Relaxed structures from a DFT study of gaseous SiCl2(OH); name: dichloro(hydroxo)silicon

They can include metastable forms and fragments. An ion may have rearranged or come apart. Learned potentials proposed many of the starting structures.

The neutral form of SiCl2(OH) (2 Cl, 1 H, 1 O and 1 Si atoms, doublet), relaxed in ωB97X-D3(BJ):
5
pbc="F F F"
Si 0.363 -0.472 -0.196
Cl -0.913 -2.025 0.151
Cl 1.275 0.094 1.559
O -0.551 0.759 -0.77
H -0.174 1.643 -0.744

The cation of SiCl2(OH) (2 Cl, 1 H, 1 O and 1 Si atoms, charge +1, singlet), relaxed in ωB97X-D3(BJ):
5
pbc="F F F"
Si 0.035 -0.34 0.183
Cl -0.749 -2.107 0.043
Cl 1.37 0.061 1.54
O -0.466 0.731 -0.844
H -0.19 1.654 -0.922

The anion of SiCl2(OH) (2 Cl, 1 H, 1 O and 1 Si atoms, charge -1, singlet), relaxed in ωB97X-D3(BJ):
5
pbc="F F F"
Si 0.704 -0.665 -0.253
Cl -1.23 -1.534 0.472
Cl 1.099 0.49 1.626
O 0.05 0.606 -1.161
H -0.623 1.104 -0.685
